Relaxed crystal structures

Ba3MoN4 (Pbca), relaxed in B3LYP:
{"group": "Pbca", "cell": {"a": 10.619, "b": 12.49, "c": 10.918}, "sites": [["Ba", "8c", 0.0364, 0.1073, 0.1236], ["Ba", "8c", 0.113, 0.6348, 0.0339], ["Ba", "8c", 0.2162, 0.1253, 0.7237], ["Mo", "8c", 0.2072, 0.1158, 0.4064], ["N", "8c", 0.0841, 0.0211, 0.3487], ["N", "8c", 0.1272, 0.2163, 0.5049], ["N", "8c", 0.1841, 0.5402, 0.509], ["N", "8c", 0.2014, 0.6785, 0.2776]]}
